Relaxed surfaces of SnZnSiO5 (P21/m)

Miller indices refer to the conventional cell with roughly a = 8.3 Å, b = 6.2 Å, c = 4.7 Å, beta = 119.0°. A slab's termination, or an adsorbate's site, needn't be the most stable one. Unless it was free, the lattice is the bulk crystal's, which may come from another functional.

A (001) slab (20 O, 4 Si, 4 Sn and 4 Zn atoms), relaxed in r2SCAN:
32
Lattice="6.2463 0 0 0 8.5386 0 0 0 22.3215" pbc="T T F"
O 3.315 2.87 7.122
O 6.055 2.87 7.122
Zn 1.562 3.16 7.679
Si 4.685 2.86 7.925
O 4.685 1.18 8.585
O 1.562 1.151 8.767
O 1.562 4.653 8.928
Sn 3.141 0.089 9.319
Sn 6.228 0.089 9.319
O 4.685 3.668 9.317
O 4.685 7.261 9.255
O 1.562 7.246 9.518
Zn 4.685 5.382 9.832
Si 1.562 5.648 10.102
O 0.191 5.644 11.046
O 2.932 5.644 11.046
O 3.315 0.504 11.276
O 6.055 0.504 11.276
Si 4.685 0.5 12.22
Zn 1.562 0.766 12.49
O 4.685 7.441 12.803
O 1.562 2.48 13.005
Sn 0.018 6.059 13.003
Sn 3.105 6.059 13.003
O 1.562 7.426 13.067
O 4.685 1.495 13.394
O 4.685 4.997 13.555
O 1.562 4.968 13.736
Si 1.562 3.288 14.397
Zn 4.685 2.988 14.643
O 0.192 3.278 15.2
O 2.932 3.278 15.2

A (001) slab with H added as an adsorbate (1 H, 20 O, 4 Si, 4 Sn and 4 Zn atoms, net moment 0.3 μB), relaxed in r2SCAN with the first 18 atoms held:
33
Lattice="6.2463 0 0 0 8.5386 0 0 0 22.3215" pbc="T T F"
O 3.315 2.87 5.872
O 6.055 2.87 5.872
Zn 1.562 3.16 6.429
Si 4.685 2.86 6.675
O 4.685 1.18 7.335
O 1.562 1.151 7.517
O 1.562 4.653 7.678
O 4.685 7.261 8.005
Sn 3.141 0.089 8.069
Sn 6.228 0.089 8.069
O 4.685 3.668 8.067
O 1.562 7.246 8.268
Zn 4.685 5.382 8.582
Si 1.562 5.648 8.852
O 0.191 5.644 9.796
O 2.932 5.644 9.796
O 3.315 0.504 10.026
O 6.055 0.504 10.026
Si 4.682 0.473 10.961
Zn 1.566 0.695 11.179
O 4.681 7.439 11.566
Sn 0.022 6.056 11.782
Sn 3.113 6.058 11.756
O 1.657 2.373 11.866
O 1.579 7.412 11.878
O 4.67 1.487 12.134
O 4.672 4.895 12.289
O 1.594 4.881 12.56
Zn 4.809 3.054 13.132
Si 1.495 3.281 13.139
O 2.928 3.141 14.046
O 0.215 3.198 14.066
H 2.84 3.36 14.977

A (001) slab with H added as an adsorbate (1 H, 20 O, 4 Si, 4 Sn and 4 Zn atoms, net moment 1 μB), relaxed in HSE06+D4 with the first 18 atoms held:
33
Lattice="6.2463 0 0 0 8.5386 0 0 0 22.3215" pbc="T T F"
O 3.315 2.87 5.872
O 6.055 2.87 5.872
Zn 1.562 3.16 6.429
Si 4.685 2.86 6.675
O 4.685 1.18 7.335
O 1.562 1.151 7.517
O 1.562 4.653 7.678
O 4.685 7.261 8.005
Sn 3.141 0.089 8.069
Sn 6.228 0.089 8.069
O 4.685 3.668 8.067
O 1.562 7.246 8.268
Zn 4.685 5.382 8.582
Si 1.562 5.648 8.852
O 0.191 5.644 9.796
O 2.932 5.644 9.796
O 3.315 0.504 10.026
O 6.055 0.504 10.026
Si 4.679 0.438 10.952
Zn 1.586 0.663 11.188
O 4.646 7.404 11.493
Sn 3.142 6.03 11.706
O 1.681 2.351 11.831
O 1.693 7.39 11.847
Sn 0.041 6.048 11.854
O 4.689 1.425 12.143
O 4.625 4.826 12.173
O 1.711 4.846 12.508
Zn 4.821 3.031 13.082
Si 1.544 3.274 13.09
O 2.946 3.083 14.028
O 0.239 3.238 13.983
H 2.848 3.279 14.959

A (001) slab (20 O, 4 Si, 4 Sn and 4 Zn atoms), relaxed in HSE06+D4 with the first 18 atoms held:
32
Lattice="6.2463 0 0 0 8.5386 0 0 0 22.3215" pbc="T T F"
O 3.315 2.87 5.872
O 6.055 2.87 5.872
Zn 1.562 3.16 6.429
Si 4.685 2.86 6.675
O 4.685 1.18 7.335
O 1.562 1.151 7.517
O 1.562 4.653 7.678
O 4.685 7.261 8.005
Sn 3.141 0.089 8.069
Sn 6.228 0.089 8.069
O 4.685 3.668 8.067
O 1.562 7.246 8.268
Zn 4.685 5.382 8.582
Si 1.562 5.648 8.852
O 0.191 5.644 9.796
O 2.932 5.644 9.796
O 3.315 0.504 10.026
O 6.055 0.504 10.026
Si 4.685 0.499 10.962
Zn 1.562 0.773 11.233
O 4.685 7.442 11.537
O 1.562 2.49 11.742
Sn 0.019 6.068 11.737
Sn 3.105 6.068 11.737
O 1.562 7.422 11.813
O 4.685 1.487 12.135
O 4.685 5.033 12.288
O 1.562 4.982 12.449
Si 1.562 3.307 13.124
Zn 4.685 2.987 13.373
O 0.192 3.303 13.921
O 2.931 3.303 13.921

A (001) slab with H added as an adsorbate (1 H, 20 O, 4 Si, 4 Sn and 4 Zn atoms), relaxed in HSE06+D4 with the first 18 atoms held:
33
Lattice="6.2463 0 0 0 8.5386 0 0 0 22.3215" pbc="T T F"
O 3.315 2.87 5.872
O 6.055 2.87 5.872
Zn 1.562 3.16 6.429
Si 4.685 2.86 6.675
O 4.685 1.18 7.335
O 1.562 1.151 7.517
O 1.562 4.653 7.678
O 4.685 7.261 8.005
Sn 3.141 0.089 8.069
Sn 6.228 0.089 8.069
O 4.685 3.668 8.067
O 1.562 7.246 8.268
Zn 4.685 5.382 8.582
Si 1.562 5.648 8.852
O 0.191 5.644 9.796
O 2.932 5.644 9.796
O 3.315 0.504 10.026
O 6.055 0.504 10.026
Si 4.682 0.474 10.955
Zn 1.566 0.703 11.177
O 4.681 7.443 11.559
Sn 3.112 6.071 11.741
O 1.656 2.389 11.849
Sn 0.021 6.069 11.765
O 1.578 7.41 11.867
O 4.67 1.492 12.117
O 4.672 4.923 12.266
O 1.592 4.899 12.527
Zn 4.805 3.07 13.104
Si 1.494 3.302 13.112
O 0.214 3.221 14.035
O 2.921 3.165 14.022
H 2.831 3.386 14.951
